Relaxed structures: In0.75Al0.25As0.75Sb0.25/In0.125Ga0.875Sb on GaSb(001)

Each layer is strained to the substrate's lattice, and an alloy is one quasirandom cell.

A superlattice of the two layers (Al6As19Ga20In22Sb29), relaxed in r2SCAN:
96
Lattice="8.6394 0 0 0 8.6394 0 0 0 36.8456" pbc="T T T"
In 0.11 4.356 0.725
In 8.635 8.6 0.748
Al 4.189 4.348 0.756
Al 4.301 8.607 0.796
Sb 6.389 4.331 2.229
As 2.24 8.595 2.177
As 6.382 8.623 2.182
As 2.253 4.359 2.26
In 2.19 2.124 3.689
In 6.445 2.051 3.824
In 2.209 6.514 3.799
In 6.434 6.585 3.864
As 0.044 2.137 5.234
As 4.265 2.039 5.313
As 0.023 6.501 5.291
As 4.295 6.589 5.423
In 0.077 0.017 6.815
Al 4.225 0.04 6.758
In 0.064 4.302 6.776
In 4.261 4.271 6.754
As 2.288 0.028 8.247
Sb 6.355 0.123 8.346
As 2.186 4.302 8.344
Sb 6.458 4.205 8.448
In 2.304 6.523 9.777
In 2.216 2.124 9.86
In 6.311 6.513 9.972
Al 6.427 2.129 10.079
As 8.594 2.105 11.298
Sb 0.046 6.514 11.38
As 4.358 2.13 11.494
As 4.242 6.512 11.59
Al 4.225 4.297 12.789
Al 4.306 0.028 12.931
In 0.102 4.195 12.879
In 8.637 0.105 13.008
As 2.305 4.266 14.314
Sb 6.363 4.303 14.327
As 6.351 0.031 14.382
As 2.281 0.053 14.37
In 2.228 6.462 15.804
In 2.26 2.179 15.937
In 6.401 2.104 16.012
In 6.427 6.551 15.956
As 0.056 6.398 17.317
As 0.03 2.253 17.38
As 4.27 6.491 17.496
As 4.305 2.148 17.61
Ga 0.034 4.348 18.741
In 0.06 8.624 18.775
Ga 4.302 4.354 18.85
Ga 4.267 8.603 18.873
Sb 6.514 4.415 20.282
Sb 2.142 4.329 20.387
Sb 6.419 8.536 20.358
Sb 2.225 8.637 20.514
In 6.485 2.175 21.924
Ga 6.482 6.457 21.948
Ga 2.173 2.193 21.974
Ga 2.165 6.451 21.982
Sb 4.331 6.461 23.503
Sb 8.635 6.475 23.504
Sb 0.081 2.163 23.569
Sb 4.255 2.172 23.574
Ga 0.011 4.333 25.067
Ga 4.315 4.333 25.059
Ga 0.013 8.624 25.064
Ga 4.312 8.622 25.059
Sb 6.483 0.001 26.594
Sb 2.175 4.333 26.589
Sb 6.47 4.319 26.572
Sb 2.161 8.627 26.61
Ga 2.174 2.175 28.122
Ga 6.468 2.177 28.121
Ga 2.172 6.466 28.122
Ga 6.468 6.463 28.118
Sb -0.001 2.246 29.632
Sb 0.01 6.399 29.616
Sb 4.322 2.161 29.68
Sb 4.31 6.479 29.66
Ga 4.305 4.332 31.203
Ga 4.314 8.627 31.201
Ga 0.023 4.333 31.25
In 0.006 8.633 31.26
Sb 6.457 4.396 32.723
Sb 2.193 4.318 32.806
Sb 6.361 8.56 32.829
Sb 2.276 0.007 32.856
Ga 2.237 2.163 34.375
In 6.412 2.193 34.42
Ga 6.403 6.445 34.382
Ga 2.217 6.482 34.357
Sb 0.001 6.482 35.786
Sb 0.111 2.153 35.9
Sb 4.295 6.474 36.008
Sb 4.212 2.16 36.121
